Relaxed surfaces of InSc2Ti2Re (P4/mmm)

Miller indices refer to the conventional cell with roughly a = 3.2 Å, c = 10.8 Å. A slab's termination, or an adsorbate's site, needn't be the most stable one. Unless it was free, the lattice is the bulk crystal's, which may come from another functional.

A (001) slab (2 In, 2 Re, 4 Sc and 4 Ti atoms, net moment 0.4 μB), relaxed in PBEsol with the first 6 atoms held:
12
Lattice="3.1731 0 0 0 3.1731 0 0 0 35.1284" pbc="T T F"
Ti 0 0 12.345
Sc 1.587 1.587 14.398
In 0 0 16.509
Sc 1.587 1.587 18.62
Ti 0 0 20.672
Re 1.587 1.587 22.094
Sc 1.587 1.587 7.638
Ti 0 0 9.495
Re 1.587 1.587 10.941
Ti 0 0 23.519
Sc 1.587 1.587 25.51
In 0 0 27.485

A (001) slab (2 In, 2 Re, 4 Sc and 4 Ti atoms, net moment 2.4 μB), relaxed in PBEsol with the first 6 atoms held:
12
Lattice="3.1731 0 0 0 3.1731 0 0 0 35.1871" pbc="T T F"
Sc 1.587 1.587 12.345
In 0 0 14.456
Sc 1.587 1.587 16.567
Ti 0 0 18.62
Re 1.587 1.587 20.041
Ti 0 0 21.462
Ti 0 0 7.569
Re 1.587 1.587 8.914
Ti 0 0 10.384
Sc 1.587 1.587 23.515
In 0 0 25.66
Sc 1.587 1.587 27.675

A (103) slab (10 In, 10 Re, 20 Sc and 20 Ti atoms), relaxed in PBEsol:
60
Lattice="3.1731 0 0 0 29.3517 0 0 0 25.1313" pbc="T T F"
Sc 1.587 8.019 7.368
In 0 10.648 7.416
Sc 1.587 22.695 7.368
In 0 25.324 7.416
Ti 0 5.204 7.617
Ti 0 19.879 7.617
Sc 1.587 13.39 7.877
Sc 1.587 28.065 7.877
Re 1.587 3.397 8.167
Re 1.587 18.073 8.167
Ti 0 1.332 8.322
Ti 0 16.008 8.322
Sc 1.587 5.978 9.942
In 0 8.63 9.864
Sc 1.587 20.654 9.942
In 0 23.306 9.864
Sc 1.587 11.277 10.122
Sc 1.587 25.953 10.122
Ti 0 3.509 10.183
Ti 0 18.185 10.183
Re 1.587 1.322 10.366
Ti 0 13.849 10.405
Re 1.587 15.998 10.366
Ti 0 28.525 10.405
Ti 0 1.204 12.459
Sc 1.587 9.054 12.452
Ti 0 15.88 12.459
Sc 1.587 23.73 12.452
In 0 6.443 12.566
Re 1.587 13.781 12.566
In 0 21.119 12.566
Re 1.587 28.457 12.566
Sc 1.587 3.832 12.679
Ti 0 11.682 12.673
Sc 1.587 18.508 12.679
Ti 0 26.358 12.673
Ti 0 13.713 14.727
Ti 0 28.389 14.727
Re 1.587 11.564 14.766
Re 1.587 26.24 14.766
Ti 0 9.377 14.948
Ti 0 24.053 14.948
Sc 1.587 1.609 15.01
Sc 1.587 16.285 15.01
Sc 1.587 6.908 15.189
Sc 1.587 21.584 15.189
In 0 4.256 15.267
In 0 18.932 15.267
Ti 0 11.554 16.81
Ti 0 26.23 16.81
Re 1.587 9.489 16.964
Re 1.587 24.165 16.964
Sc 1.587 14.172 17.254
Sc 1.587 28.848 17.254
Ti 0 7.683 17.514
Ti 0 22.358 17.514
In 0 2.238 17.716
In 0 16.914 17.716
Sc 1.587 4.867 17.764
Sc 1.587 19.543 17.764

A (001) slab (8 In, 8 Re, 16 Sc and 16 Ti atoms), relaxed in PBEsol:
48
Lattice="3.1731 0 0 0 12.6924 0 0 0 37.2395" pbc="T T F"
In 0 0.015 7.639
In 0 9.504 7.639
Sc 1.587 1.647 9.63
Sc 1.587 7.872 9.63
Sc 1.587 11.106 9.638
Sc 1.587 4.76 9.695
Ti 0 0.031 11.594
Ti 0 3.196 11.611
Ti 0 6.323 11.611
Ti 0 9.489 11.594
Re 1.587 1.588 13.039
Re 1.587 7.931 13.039
Re 1.587 11.106 12.998
Re 1.587 4.76 13.06
Ti 0 9.531 14.431
Ti 0 12.681 14.431
Ti 0 3.172 14.463
Ti 0 6.348 14.463
Sc 1.587 1.572 16.516
Sc 1.587 4.76 16.517
Sc 1.587 7.947 16.516
Sc 1.587 11.106 16.522
In 0 0.001 18.628
In 0 3.172 18.611
In 0 6.347 18.611
In 0 9.518 18.628
Sc 1.587 1.601 20.724
Sc 1.587 4.76 20.718
Sc 1.587 7.919 20.724
Sc 1.587 11.106 20.723
Ti 0 0.002 22.777
Ti 0 3.185 22.809
Ti 0 6.335 22.809
Ti 0 9.518 22.777
Re 1.587 1.586 24.201
Re 1.587 4.76 24.241
Re 1.587 7.934 24.201
Re 1.587 11.106 24.18
Ti 0 3.143 25.646
Ti 0 6.377 25.646
Ti 0 9.542 25.629
Ti 0 12.669 25.629
Sc 1.587 11.106 27.544
Sc 1.587 1.526 27.61
Sc 1.587 4.76 27.601
Sc 1.587 7.993 27.61
In 0 3.158 29.6
In 0 6.361 29.6
